Relaxed structures: HfSi on amorphous HfO2

The learned potential PET-MAD made the oxide and the electrode by melting and quenching. DFT then relaxed the atoms toward forces of 0.1 eV/Å.

A periodic stack of oxide and electrode (Hf76O84Si33), relaxed in r2SCAN:
193
Lattice="10.5 0 0 0 10.5 0 0 0 26.5405" pbc="T T T"
O 8.996 3.337 0.073
Hf 4.061 5.911 0.07
Hf 5.505 0.383 0.209
O 7.045 9.453 0.781
O 1.424 2.473 0.872
Hf 7.017 7.292 0.852
O 0.35 8.058 1.1
O 9.172 1.07 1.504
O 0.7 4.935 1.527
O 5.641 5.946 1.46
O 3.488 4.625 1.584
O 4.675 9.727 1.715
O 3.299 7.207 1.781
O 1.955 10.254 1.781
Hf 10.462 9.943 1.901
O 6.016 1.401 1.994
O 8.741 6.846 2.076
Hf 2.034 3.608 2.462
Hf 0.21 6.581 2.48
O 6.561 7.88 2.796
Hf 6.679 9.894 2.821
Hf 3.199 9.065 2.882
Hf 4.357 5.939 3.086
O 8.787 9.287 3.105
Hf 9.063 2.198 3.241
O 2.938 2.113 3.542
Hf 4.955 2.068 3.533
O 1.283 8.023 3.533
O 5.259 4.107 3.645
O 10.47 0.57 3.671
O 0.408 3.231 3.686
O 7.693 0.918 3.993
O 8.007 3.73 4.001
O 2.599 5.103 4.019
Hf 8.236 7.439 4.032
O 5.055 0.071 4.132
O 9.753 5.972 4.206
O 4.279 7.645 4.285
O 2.355 10.126 4.667
O 6.824 6.256 4.899
Hf 1.363 1.498 4.962
O 7.038 9.051 5.066
Hf 8.988 10.353 5.204
O 9.705 2.124 5.391
O 5.742 2.27 5.41
Hf 6.379 4.235 5.372
Hf 9.637 4.232 5.378
O 9.66 8.425 5.352
Hf 1.182 8.681 5.513
Hf 5.932 0.182 6.001
Hf 5.459 7.378 5.975
Hf 2.531 5.095 6.085
O 4.726 5.421 6.099
O 0.36 0.038 6.215
O 2.332 2.862 6.252
O 0.632 4.909 6.369
O 2.308 7.155 6.364
O 8.045 4.365 6.62
O 7.823 0.458 6.79
O 4.991 9.12 6.881
Hf 0.579 0.048 8.274
Si 4.877 1.337 8.26
Hf 2.468 2.572 8.282
Si 7.338 7.367 8.283
Hf 1.981 7.735 8.345
Hf 7.659 1.467 8.587
Hf 7.832 4.782 8.684
Si 9.85 6.709 8.904
Si 3.057 10.414 8.883
Hf 5.4 9.03 9.15
Si 2.394 5.092 9.237
Si 10.152 2.411 9.326
Si 5.781 3.188 9.356
Si 0.011 8.723 9.995
Si 6.126 6.49 10.142
Si 3.81 7.002 10.058
Si 1.726 1.177 10.577
Si 7.098 0.003 10.65
Si 9.378 5.234 10.841
Hf 4.473 1.269 11.117
Hf 8.195 7.981 11.149
Hf 9.67 0.451 11.222
Hf 4.437 4.551 11.162
Hf 1.247 6.57 11.199
Hf 2.529 9.185 11.177
Hf 7.857 2.993 11.406
Hf 1.136 3.61 11.416
Hf 4.937 7.393 12.48
Si 0.207 8.734 12.543
Si 6.605 5.143 12.834
Si 5.573 2.844 13.039
Si 2.652 5.486 13.056
Hf 6.78 0.277 13.198
Si 3.145 3.009 13.163
Hf 1.561 0.807 13.334
Hf 9.389 6.183 13.341
Si 4.08 9.978 13.32
Si 9.284 1.731 13.527
Si 7.384 7.997 13.742
Hf 2.274 7.983 14.299
Hf 7.326 3.507 14.829
Hf 4.585 4.947 14.794
Hf 9.538 9.446 14.862
Hf 4.387 1.609 15.228
Hf 1.597 4.131 15.152
Hf 5.554 8.923 15.428
Si 9.544 4.756 15.525
Si 0.153 6.839 15.581
Si 7.16 0.821 15.798
Si 2.129 10.392 15.824
Hf 9.556 2.159 16.177
Hf 7.997 6.931 16.276
Si 2.355 6.311 16.721
Si 3.368 8.475 16.957
Si 6.002 5.29 17.116
Si 8.184 4.343 17.462
Hf 0.656 8.43 17.542
Si 1.244 2.872 17.554
Si 5.718 10.488 17.616
Si 0.451 0.559 17.719
Hf 6.188 2.58 17.732
Hf 3.533 4.097 17.705
Hf 8.444 9.983 17.812
Hf 3.18 0.932 18.017
Hf 0.103 5.365 18.021
Hf 5.672 7.829 18.474
Si 8.853 7.463 18.819
O 6.475 2.324 19.721
O 8.537 0.071 19.821
O 3.312 4.41 20.069
O 0.338 5.139 20.093
O 5.219 6.75 20.217
O 6.099 9.003 20.188
Hf 4.569 2.751 20.33
Hf 1.417 3.434 20.256
Hf 6.71 0.419 20.505
Hf 10.387 0.106 20.568
O 2.801 1.82 20.657
O 0.059 2.089 20.84
O 1.815 9.93 21.004
Hf 9.409 6.136 21.177
O 7.43 5.72 21.267
O 10.118 8.613 21.426
O 5.431 4.09 21.521
Hf 4.231 5.716 21.585
Hf 6.654 7.67 21.621
O 5.018 0.947 21.752
O 9.207 4.094 21.901
O 7.511 1.77 21.964
O 2.456 6.489 22.023
Hf 1.504 8.247 22.139
Hf 3.153 0.517 22.216
Hf 7.259 3.821 22.265
O 1.374 3.686 22.417
O 7.262 9.693 22.396
O 10.011 0.488 22.603
O 3.318 9.112 22.843
Hf 10.168 2.596 22.927
O 0.168 6.469 22.873
O 5.188 7.199 22.906
O 8.305 7.345 22.916
O 3.675 4.613 23.329
Hf 9.216 9.179 23.371
Hf 6.867 0.912 23.72
Hf 1.705 5.27 23.691
O 0.814 8.971 23.822
O 2.836 1.49 23.947
O 5.87 2.77 23.896
O 7.491 4.914 23.921
O 8.413 2.462 24.178
O 10.291 4.327 24.294
Hf 9.11 6.168 24.499
Hf 4.28 8.432 24.521
Hf 4.021 3.136 24.664
O 5.413 10.16 24.75
O 8.349 10.425 24.703
O 0.41 1.998 25.094
O 2.853 6.953 25.062
O 9.428 8.06 25.136
O 2.396 4.216 25.463
Hf 7.198 3.815 25.557
O 0.503 6.119 25.603
Hf 0.982 8.154 25.718
O 2.736 9.481 25.657
O 5.2 4.348 25.874
Hf 2.007 0.88 26.044
Hf 9.122 1.288 25.989
O 6.941 1.662 26.005
O 5.36 7.436 25.959
Hf 0.437 3.966 26.233
O 7.895 5.814 26.164
O 3.919 1.634 26.308
O 0.176 10.292 26.366

A periodic stack of oxide and electrode (Hf76O84Si33), relaxed in r2SCAN:
193
Lattice="10.5 0 0 0 10.5 0 0 0 26.035" pbc="T T T"
O 6.064 9.302 0.144
O 4.187 1.062 0.23
O 9.09 7.75 0.41
O 6.769 2.141 0.575
O 0.586 5.675 0.815
Hf 2.079 7.309 0.943
O 3.285 8.997 1.019
O 8.748 10.35 1.314
O 4.214 3.292 1.451
O 9.209 3.327 1.544
O 1.964 1.242 1.583
O 6.744 7.224 1.725
Hf 10.353 1.377 1.751
Hf 5.041 8.365 1.774
O 3.75 6.521 1.855
O 6.199 4.782 2.246
Hf 3.955 1.341 2.332
O 0.977 8.296 2.267
Hf 9.448 8.393 2.351
O 5.472 10.231 2.435
Hf 7.294 3.096 2.497
Hf 10.255 4.79 2.587
O 8.93 6.335 2.679
Hf 3.948 4.715 2.807
O 1.851 4.747 2.984
O 0.05 0.016 3.21
O 5.833 1.972 3.365
O 0.156 2.755 3.43
O 8.333 1.495 3.463
Hf 6.915 6.221 3.549
O 3.118 0.074 3.703
O 8.02 8.925 3.722
Hf 6.789 0.18 3.932
O 3.373 2.792 3.922
O 5.349 7.9 3.874
O 7.942 4.319 4.054
Hf 1.47 9.364 4.28
O 5.06 5.24 4.44
O 10.398 7.819 4.362
Hf 1.574 3.505 4.702
O 10.483 5.078 4.82
O 2.533 7.605 4.779
Hf 9.835 1.249 4.943
O 1.462 1.571 5.29
O 7.865 6.668 5.478
O 5.351 10.49 5.5
O 8.075 0.14 5.634
Hf 3.42 1.076 5.584
Hf 4.38 8.431 5.611
O 0.036 9.978 5.636
O 2.555 4.993 5.703
Hf 1.127 6.516 5.713
Hf 8.947 8.603 5.673
O 2.819 9.717 5.999
O 9.666 2.907 6.118
Hf 8.483 4.656 6.068
Hf 4.541 4.714 6.343
O 3.871 2.793 6.648
O 6.533 4.781 6.689
O 10.369 7.63 6.844
O 4.496 6.726 6.894
Hf 6.766 10.113 7.206
Hf 6.641 6.934 7.304
Si 1.202 0.625 8.134
Hf 9.99 3.084 8.269
Hf 2.621 2.861 8.378
Si 7.499 2.1 8.463
Hf 0.51 8.489 8.563
Si 8.932 0.038 8.72
Si 1.083 5.316 8.681
Si 9.025 5.679 8.694
Si 5.181 8.997 8.919
Hf 3.307 6.884 9.013
Si 4.343 4.576 9.644
Hf 7.814 8.135 9.766
Hf 3.06 0.093 10.031
Si 0.812 1.792 10.206
Hf 6.417 0.522 10.296
Si 4.368 2.432 10.353
Si 6.191 6.021 10.406
Si 8.884 1.844 10.482
Si 1.926 8.442 10.813
Hf 0.079 6.603 10.951
Hf 8.407 4.405 11.145
Hf 1.946 4.011 11.163
Hf 10.07 9.903 11.175
Hf 4.824 8.332 11.435
Si 2.753 6.465 11.868
Si 7.374 9.367 12.201
Si 1.751 1.314 12.323
Hf 4.923 4.399 12.416
Hf 4.41 1.178 12.632
Hf 7.932 1.561 12.917
Hf 7.083 6.755 12.959
Si 9.716 5.759 13.297
Hf 2.226 9.02 13.414
Si 0.005 0.417 13.572
Si 4.39 6.964 13.644
Si 2.732 3.041 13.774
Si 7.754 4.192 13.777
Hf 10.396 3.104 14.177
Hf 9.139 8.724 14.255
Si 5.818 2.611 14.387
Hf 2.035 5.493 14.367
Hf 6.095 10.281 14.611
Si 3.432 0.288 15.077
Si 8.811 0.706 15.291
Hf 5.625 5.206 15.376
Si 0.942 7.665 15.485
Si 6.547 7.763 15.549
Hf 8.856 6.057 15.833
Hf 3.635 8.073 16.034
Hf 0.936 10.383 15.983
Hf 7.768 2.968 16.184
Si 0.057 4.174 16.595
Si 5.547 1.346 16.842
Si 3.398 5.338 16.883
Si 10.112 1.914 16.958
Si 9.842 8.405 17.079
Hf 2.269 2.614 17.176
Hf 7.445 9.728 17.249
Si 3.335 10.425 17.507
Si 7.282 5.047 17.764
Si 1.646 8.687 17.906
Hf 1.184 6.12 18.038
Hf 5.503 6.959 18.034
Hf 5.031 3.762 18.28
O 6.854 8.431 18.822
Hf 8.594 7.214 19.07
Hf 7.016 1.645 19.194
O 1.835 2.522 19.199
O 8.749 2.397 19.784
O 5.071 2.212 19.855
O 4.622 7.543 19.923
O 1.825 5.881 20.022
Hf 3.159 1.104 20.067
O 4.571 4.839 20.089
Hf 8.389 4.454 20.254
Hf 0.146 2.118 20.413
Hf 5.655 9.284 20.381
O 1.287 0.285 20.479
O 10.377 4.133 20.585
O 7.313 6.492 20.563
O 9.779 7.706 20.677
O 6.848 0.458 20.883
Hf 3.497 6.396 21.045
O 4.024 10.089 20.951
Hf 0.289 5.976 21.438
Hf 5.027 3.458 21.534
Hf 0.205 9.389 21.472
O 7.035 3.668 21.593
O 9.574 0.641 21.752
O 3.339 2.332 21.767
O 1.708 7.748 21.766
O 0.736 2.386 22.307
O 8.893 5.361 22.329
O 6.311 8.768 22.26
Hf 7.73 7.081 22.389
O 3.765 4.827 22.479
Hf 7.763 0.169 22.647
O 8.868 8.909 22.613
O 1.237 5.037 23.007
O 4.02 7.344 22.993
O 6.328 5.84 23.186
Hf 2.288 3.262 23.286
O 0.731 9.744 23.391
O 8.455 2.264 23.591
O 5.608 3.011 23.592
Hf 7.448 4.015 23.619
Hf 2.149 8.075 23.75
O 0.016 7.088 23.78
Hf 10.401 1.472 23.947
O 6.296 0.212 24.108
Hf 5.367 8.864 24.21
O 2.162 1.487 24.305
Hf 4.457 5.66 24.299
O 7.612 7.83 24.437
O 3.482 9.489 24.381
O 8.794 0.019 24.579
O 0.401 3.332 24.718
Hf 9.68 8.671 24.728
O 3.447 3.958 24.914
Hf 0.167 5.266 24.883
O 8.636 5.175 25.032
O 2.542 6.518 25.047
O 6.087 4.692 25.438
O 5.267 7.155 25.447
Hf 4.975 2.826 25.628
O 1.171 8.698 25.596
Hf 2.312 0.179 25.819
O 0.273 0.78 25.884
Hf 7.246 6.508 25.92
Hf 7.305 0.302 26.015

A periodic stack of oxide and electrode (Hf76O84Si33), relaxed in r2SCAN:
193
Lattice="10.5 0 0 0 10.5 0 0 0 26.2092" pbc="T T T"
O 5.755 1.096 0.131
Hf 2.268 10.165 0.104
O 0.549 0.733 0.369
Hf 0.548 4.542 0.614
O 7.211 3.08 0.811
Hf 5.67 9.677 0.791
O 9.275 6.218 1.129
O 6.659 5.702 1.206
O 9.692 3.259 1.427
O 1.393 6.344 1.382
O 4.188 2.999 1.481
O 6.981 8.191 1.549
O 3.931 6.324 1.592
O 1.617 9.038 1.711
O 3.234 0.454 1.821
Hf 9.709 1.055 1.806
O 9.418 9.478 1.904
Hf 5.937 2.024 1.999
Hf 8.059 4.489 2.077
O 6.933 0.225 2.155
O 1.83 3.983 2.175
Hf -0.001 7.779 2.16
O 4.693 8.813 2.406
Hf 5.634 6.885 2.588
O 0.809 1.34 2.904
Hf 2.806 2.342 3.073
Hf 2.594 5.665 3.178
Hf 2.993 9.439 3.233
O 7.471 2.747 3.267
Hf 7.814 9.426 3.45
O 4.743 1.641 3.646
O 9.252 5.119 3.607
O 6.511 5.268 3.689
O 1.598 7.713 3.694
O 9.155 0.577 3.922
O 9.359 7.834 3.944
O 4.146 6.712 4.086
O 3.624 4.047 4.166
O 6.733 7.857 4.172
O 2.57 0.587 4.494
O 6.773 0.103 4.85
O 1.303 2.893 4.843
O 1.362 5.463 4.918
Hf 7.937 6.324 4.913
Hf 0.517 0.947 4.957
Hf 7.772 1.871 5.052
O 4.214 9.312 5.054
Hf 10.086 4.242 5.305
Hf 4.686 0.767 5.506
Hf 5.672 4.351 5.462
Hf 0.613 7.46 5.533
O 7.904 4.193 5.595
O 6.016 2.398 5.788
O 0.35 9.53 5.76
O 9.588 2.221 5.905
Hf 4.494 7.519 5.898
O 9.602 6.183 6.018
Hf 2.469 4.024 6.274
O 4.089 5.342 6.33
O 6.281 6.337 6.253
O 3.602 2.36 6.438
O 2.476 7.523 6.406
O 0.506 4.052 7.106
Hf 10.476 9.54 7.856
Hf 9.878 2.682 8.183
Si 5.677 0.049 8.262
Hf 5.074 5.771 8.263
Si 8.156 0.161 8.379
Hf 2.255 7.352 8.439
Si 1.44 1.093 8.516
Hf 4.155 2.409 8.492
Si 6.566 3.679 8.483
Si 9.896 6.994 8.685
Si 2.736 4.718 9.115
Si 4.579 8.539 9.097
Hf 7.921 5.364 10.026
Si 0.565 8.374 10.249
Hf 7.141 1.811 10.255
Hf 9.965 0.532 10.488
Hf 8.3 8.506 10.491
Hf 1.901 2.653 10.625
Si 5.782 7.096 10.573
Hf 2.54 10.123 10.576
Si 9.56 3.232 10.85
Hf 0.42 5.621 10.796
Hf 4.965 4.265 10.922
Si 4.52 1.356 10.959
Hf 3.016 7.383 11.993
Si 2.615 4.645 12.328
Si 8.759 6.512 12.346
Si 0.981 0.895 12.542
Si 6.032 1.98 12.734
Hf 5.325 9.669 12.677
Hf 7.861 3.959 12.814
Hf 0.101 8.716 12.811
Hf 6.092 6.569 13.159
Hf 8.416 0.815 13.348
Hf 0.418 3.413 13.273
Si 7.917 8.562 13.256
Hf 3.35 2.067 13.355
Si 0.909 6.164 13.444
Si 5.144 4.105 13.485
Si 2.578 9.735 13.483
Si 4.072 7.868 14.601
Si 6.089 0.726 14.851
Hf 9.098 5.951 14.938
Hf 3.083 5.279 14.984
Hf 0.67 0.72 15.143
Si 9.112 2.987 15.189
Si 9.325 9.252 15.253
Hf 1.377 8.014 15.459
Hf 6.563 8.663 15.551
Hf 6.415 3.427 15.651
Si 3.257 2.755 15.889
Si 5.473 6.14 15.867
Hf 3.741 10.382 15.871
Hf 8.014 0.775 16.702
Si 1.155 5.528 16.909
Si 9.879 7.175 17.306
Si 10.297 2.029 17.367
Hf 3.842 7.699 17.447
Si 2.168 1.526 17.556
Hf 9.237 4.367 17.813
Hf 0.266 9.91 17.841
Hf 7.08 6.414 17.91
Si 8.091 8.938 17.924
Si 5.777 9.616 17.935
Hf 3.823 4.521 18.003
Si 6.464 3.646 18.285
Si 3.42 10.213 18.522
O 3.922 6.348 19.065
O 2.968 4.011 19.847
O 6.512 2.924 19.893
O 9.318 4.513 19.932
O 6.83 6.533 19.942
O 1.115 6.404 19.989
O 0.231 9.934 19.984
Hf 2.844 2.004 20.12
O 0.881 2.505 20.448
Hf 0.809 4.575 20.608
Hf 7.42 4.704 20.657
Hf 0.381 8.044 20.723
Hf 7.023 8.347 20.793
O 6.058 10.201 20.926
O 8.554 1.287 21.01
O 8.948 8.12 21.009
Hf 3.668 6.315 21.097
Hf 4.022 9.789 21.058
Hf 10.434 0.95 21.356
O 2.472 8.225 21.437
O 2.126 0.422 21.527
Hf 6.674 1.582 21.52
O 4.329 1.507 21.577
O 4.962 7.928 21.627
O 5.19 5.338 21.944
O 2.313 5.191 22.094
O 7.864 5.891 22.342
O 7.032 3.429 22.38
O 10.414 4.727 22.452
O 0.325 7.657 22.781
O 7.005 8.657 22.873
O 0.999 2.227 23.089
O 9.77 0.143 23.185
O 3.888 9.806 23.23
Hf 2.948 1.265 23.294
O 6.932 0.884 23.533
Hf 6.38 5.005 23.535
Hf 1.953 8.571 23.504
Hf 9.474 6.209 23.583
O 3.324 3.199 23.665
Hf 1.529 4.232 23.735
Hf 5.204 8.317 23.846
O 3.383 7.221 23.962
Hf 8.2 9.73 24.095
O 1.585 10.436 24.278
O 9.022 2.851 24.559
Hf 10.419 1.5 24.75
O 5.708 3.536 24.841
O 5.812 6.613 24.788
O 8.933 7.913 24.78
O 8.053 5.404 24.853
O 0.384 5.511 24.925
Hf 7.277 2.165 25.141
O 6.597 8.999 25.337
O 3.336 1.269 25.363
O 1.158 3.077 25.547
O 1.553 8.236 25.5
O 2.867 4.95 25.558
O 8.619 0.575 25.691
Hf 3.913 3.168 25.679
Hf 7.554 6.976 26.039
O 4.052 8.836 25.971
Hf 2.951 6.892 26.085

A periodic stack of oxide and electrode (Hf76O84Si33), relaxed in r2SCAN:
193
Lattice="10.5 0 0 0 10.5 0 0 0 26.3663" pbc="T T T"
O 9.73 0.567 0.032
Hf 5.634 4.665 0.134
O 9.225 8.491 0.06
Hf 3.278 7.342 0.225
O 5.01 0.606 0.292
O 1.467 1.773 0.513
Hf 3.475 2.052 0.522
Hf 7.488 7.385 0.687
O 8.932 3.077 1.126
O 7.393 10.424 1.096
O 9.186 6.239 1.199
O 1.52 6.68 1.341
O 4.056 5.88 1.529
O 3.314 9.065 1.47
O 5.333 3.043 1.561
Hf 7.226 2.022 1.675
O 5.756 7.971 1.703
O 0.828 9.828 1.713
O 6.815 5.532 1.756
Hf 5.184 9.939 1.918
O 2.902 3.577 2.023
Hf 9.317 9.835 2.026
O 3.494 1.07 2.381
Hf 8.874 4.688 2.417
O 0.346 4.108 2.608
O 8.222 8.18 2.569
Hf 2.105 5.356 2.725
O 8.769 1.001 2.921
O 5.928 1.1 3.124
Hf 5.374 6.185 3.073
Hf 2.221 10.178 3.136
O 7.553 3.307 3.194
Hf 4.295 2.856 3.377
O 4.41 9.692 3.855
O 1.246 1.198 4.101
O 5.5 4.422 4.067
O 3.513 6.435 4.082
O 9.865 9.468 4.112
Hf 0.784 3.109 4.369
O 8.467 5.442 4.365
O 0.96 5.657 4.434
O 2.795 3.853 4.499
Hf 7.952 8.008 4.493
O 5.99 7.393 4.587
O 2.12 8.851 4.697
O 7.33 9.831 4.85
Hf 8.897 0.782 4.955
O 9.442 2.769 4.998
Hf 5.644 0.471 5.147
O 4.177 1.825 5.172
Hf 7.275 3.809 5.214
Hf 4.05 8.166 5.253
O 7.139 1.802 5.569
O 9.326 7.438 5.757
Hf 0.432 8.729 5.89
Hf 2.577 5.545 5.955
Hf 9.968 5.505 6.131
O 1.035 3.977 6.291
O 4.924 9.583 6.432
O 1.113 6.852 6.625
O 9.473 10.18 6.572
Hf 3.059 2.832 6.654
O 8.372 4.413 6.852
O 3.571 7.232 6.898
Si 5.178 4.302 7.412
Si 1.575 9.77 8.054
Hf 4.362 9.649 8.427
Hf 9.22 9.574 8.537
Si 2.463 1.31 8.551
Si 9.626 6.786 8.608
Si 3.059 4.703 8.654
Hf 1.942 7.277 8.663
Hf 7.877 4.736 8.875
Si 7.456 7.535 9.143
Si 6.577 0.175 9.362
Hf 4.803 2.347 9.421
Hf 5.15 6.198 9.446
Si 10.293 1.211 9.731
Si 0.245 5.312 10.139
Si 9.499 3.296 10.433
Hf 1.718 2.989 10.564
Si 3.823 8.162 10.676
Hf 1.954 10.236 10.668
Si 6.081 4.125 10.91
Si 4.745 0.18 11.053
Si 3.672 4.522 11.147
Si 9.272 10.084 11.205
Hf 7.423 1.743 11.345
Hf 9.53 7.518 11.296
Si 7.32 6.098 11.443
Hf 6.553 8.672 11.505
Hf 1.881 6.689 11.82
Hf 10.258 1.687 12.553
Hf 4.769 2.543 12.608
Hf 4.939 6.244 12.569
Si 0.591 9.348 12.765
Hf 9.54 4.786 12.857
Si 2.377 1.447 12.972
Hf 3.433 9.339 13.178
Si 6.778 4.487 13.33
Si 5.926 0.117 13.368
Hf 2.211 4.048 13.735
Hf 8.564 9.775 13.757
Si 8.039 7.141 13.93
Si 3.023 6.745 14.226
Hf 7.448 2.206 14.343
Hf 0.367 7.547 14.691
Hf 5.506 8.083 14.946
Si 10.112 2.898 14.987
Hf 1.034 0.508 15.076
Hf 4.849 4.379 15.33
Hf 4.268 1.104 15.476
Si 0.38 5.035 15.553
Si 6.82 10.344 15.686
Hf 8.09 4.984 15.841
Si 2.909 8.981 15.841
Si 9.674 9.598 16.124
Hf 2.508 6.362 16.711
Hf 7.898 7.886 16.745
Si 6.509 2.809 16.813
Hf 8.85 1.414 16.932
Hf 1.906 3.209 16.945
Si 5.67 6.334 17.037
Si 10.115 6.434 17.349
Si 2.381 0.566 17.48
Hf 0.957 8.737 17.628
Si 6.337 0.594 17.826
Si 3.959 4.679 18.065
Hf 4.35 2.078 18.651
O 9.371 1.653 18.916
Hf 6.509 4.5 18.902
Hf 0.522 0.688 19.62
O 0.512 9.177 19.565
O 5.827 2.77 20.134
Hf 7.715 1.689 20.174
O 8.037 3.935 20.222
O 2.008 6.173 20.337
Hf 0.266 7.32 20.427
O 4.281 8.287 20.372
O 6.134 5.806 20.543
O 3.909 1.109 20.631
Hf 4.144 6.336 20.581
O 8.712 7.635 20.772
O 6.614 10.3 20.904
O 9.184 0.271 20.97
Hf 1.552 4.314 21.101
O 3.618 4.327 21.054
O 10.148 5.511 21.304
Hf 8.053 5.657 21.427
Hf 4.66 9.878 21.404
O 1.119 0.877 21.548
Hf 4.657 2.77 21.823
Hf 7.8 9.044 21.948
O 0.912 8.132 22.053
O 0.149 3.171 22.218
O 7.832 1.992 22.251
Hf 9.825 1.301 22.648
O 7.206 7.13 22.737
O 2.837 2.888 22.829
O 3.964 6.696 22.805
O 1.707 5.364 22.881
O 3.081 9.486 22.877
Hf 2.417 0.894 23.11
O 4.614 1.036 23.074
O 5.814 9.151 23.053
O 8.291 4.644 23.19
O 5.567 3.778 23.283
Hf 2.045 7.572 23.486
O 8.808 9.925 23.463
Hf 10.313 4.735 23.662
Hf 7.279 2.964 23.976
O 0.685 0.6 24.145
O 10.431 6.769 24.101
Hf 5.709 7.223 24.12
Hf 3.061 4.554 24.262
O 9.298 2.473 24.433
O 6.804 0.93 24.693
Hf 5.012 10.327 24.683
O 1.376 3.573 24.832
O 4.233 8.422 25.135
O 3.027 0.613 25.207
O 4.51 5.868 25.248
O 2.134 6.16 25.274
O 6.737 8.721 25.44
Hf 8.174 10.134 25.363
O 1.541 8.477 25.485
O 6.873 6.159 25.579
O 4.073 3.461 25.666
O 10.019 4.823 25.716
O 6.92 3.279 25.955
Hf 1.185 10.388 26.026
Hf 10.375 2.815 26.1
Hf 0.104 6.759 26.104
